Relaxed crystal structures

NaPr2MnTi2O9 (P1), relaxed in r2SCAN+U:
{"group": "P1", "cell": {"a": 5.504, "b": 5.565, "c": 23.002, "alpha": 89.63, "beta": 89.8, "gamma": 87.42}, "sites": [["Na", "1a", 0, 0, 0], ["Na", "1a", -0.0052, -0.0034, 0.6654], ["Na", "1a", -0.0041, -0.0027, 0.3312], ["Na", "1a", 0.5097, 0.4657, 0.1653], ["Pr", "1a", 0.0114, 0.9385, 0.1656], ["Pr", "1a", 0.015, 0.9326, 0.4988], ["Pr", "1a", 0.017, 0.9372, 0.8331], ["Pr", "1a", 0.4988, 0.4327, 0.4982], ["Pr", "1a", 0.5005, 0.4372, 0.8323], ["Pr", "1a", 0.5119, 0.5248, -0.0006], ["Pr", "1a", 0.5078, 0.5115, 0.331], ["Pr", "1a", 0.5098, 0.5145, 0.6651], ["Mn", "1a", 0.0009, 0.4657, 0.4139], ["Mn", "1a", 0.0028, 0.4697, 0.7483], ["Mn", "1a", 0.5065, 0.9735, 0.583], ["Mn", "1a", 0.5094, 0.9792, 0.9174], ["Ti", "1a", 0.0032, 0.4659, 0.5856], ["Ti", "1a", 0.0047, 0.4693, 0.9192], ["Ti", "1a", 0.0146, 0.4724, 0.2492], ["Ti", "1a", 0.5133, 0.9955, 0.0801], ["Ti", "1a", 0.5053, 0.9723, 0.4114], ["Ti", "1a", 0.5064, 0.9763, 0.7449], ["Ti", "1a", 0.5121, -0.0099, 0.248], ["Ti", "1a", 1.0151, 0.4753, 0.0847], ["O", "1a", 0.0714, 0.4472, 0.3317], ["O", "1a", 0.0774, 0.451, 0.666], ["O", "1a", 0.0763, 0.4521, -0.0003], ["O", "1a", 0.2118, 0.1793, 0.236], ["O", "1a", 0.2203, 0.1951, 0.4315], ["O", "1a", 0.2226, 0.2006, 0.7656], ["O", "1a", 0.2278, 0.1943, 0.9004], ["O", "1a", 0.2267, 0.1904, 0.5664], ["O", "1a", 0.2127, 0.1828, 0.0955], ["O", "1a", 0.2668, 0.6821, 0.2376], ["O", "1a", 0.2709, 0.6743, 0.5683], ["O", "1a", 0.274, 0.6781, 0.9028], ["O", "1a", 0.267, 0.6862, 0.0935], ["O", "1a", 0.2974, 0.7041, 0.4294], ["O", "1a", 0.2977, 0.7101, 0.7639], ["O", "1a", 0.4285, 0.9595, 0.665], ["O", "1a", 0.4273, 0.9561, 0.3312], ["O", "1a", 0.4324, 0.9648, -0.0005], ["O", "1a", 0.5688, 0.973, 0.1654], ["O", "1a", 0.5801, -0.0168, 0.4999], ["O", "1a", 0.5824, -0.0119, 0.834], ["O", "1a", 0.6885, 0.2529, 0.4048], ["O", "1a", 0.6916, 0.2561, 0.7386], ["O", "1a", 0.7109, 0.2447, 0.2597], ["O", "1a", 0.721, 0.283, 0.5914], ["O", "1a", 0.721, 0.2898, 0.9254], ["O", "1a", 0.7124, 0.2518, 0.071], ["O", "1a", 0.7682, 0.7399, 0.2608], ["O", "1a", 0.7796, 0.7475, 0.402], ["O", "1a", 0.7712, 0.7451, 0.0704], ["O", "1a", 0.7806, 0.7495, 0.7361], ["O", "1a", 0.7817, 0.756, 0.5947], ["O", "1a", 0.7856, 0.7621, 0.9289], ["O", "1a", 0.9324, 0.4885, 0.4969], ["O", "1a", 0.9344, 0.4927, 0.8311], ["O", "1a", 0.9335, 0.4857, 0.1658]]}

SrBiFeTiO6 (P21), relaxed in r2SCAN+U:
{"group": "P2_1", "cell": {"a": 5.544, "b": 5.61, "c": 7.867, "beta": 90.29}, "sites": [["Sr", "2a", 0.7498, 0.01, 0.0039], ["Bi", "2a", 0.7404, 0.9249, 0.5246], ["Fe", "2a", 0.2472, -0.0063, 0.7519], ["Ti", "2a", 0.7481, 0.4821, 0.757], ["O", "2a", 0.7911, 0.4971, -0.0043], ["O", "2a", 0.6829, 0.531, 0.501], ["O", "2a", 0.4708, 0.2929, 0.7698], ["O", "2a", 0.9661, 0.2298, 0.7214], ["O", "2a", 0.0131, 0.7324, 0.716], ["O", "2a", 0.5423, 0.7954, 0.764]]}

SrBiFeTiO6 (P21), relaxed in r2SCAN+U:
{"group": "P2_1", "cell": {"a": 5.614, "b": 5.631, "c": 7.814, "beta": 89.84}, "sites": [["Sr", "2a", 0.7485, 0.01, 0.0006], ["Bi", "2a", 0.7654, 0.955, 0.5025], ["Fe", "2a", 0.257, 0.0154, 0.7539], ["Ti", "2a", 0.7382, 0.5179, 0.7605], ["O", "2a", 0.8072, 0.5395, -0.0041], ["O", "2a", 0.697, 0.5698, 0.5012], ["O", "2a", 0.5195, 0.2765, 0.7792], ["O", "2a", 0.0205, 0.3188, 0.7154], ["O", "2a", 0.9763, 0.8124, 0.7157], ["O", "2a", 0.495, 0.7701, 0.7811]]}

MgTiTeO6 (P42nm), relaxed in r2SCAN+U:
{"group": "P4_2nm", "cell": {"a": 4.633, "c": 9.058}, "sites": [["Mg", "2a", 0, 0, 0], ["Ti", "2a", 0, 0, 0.3277], ["Te", "2a", 0, 0, 0.6666], ["O", "4c", 0.1865, 0.1865, 0.5029], ["O", "4c", 0.2046, 0.2046, 0.1744], ["O", "4c", 0.198, 0.198, 0.8222]]}
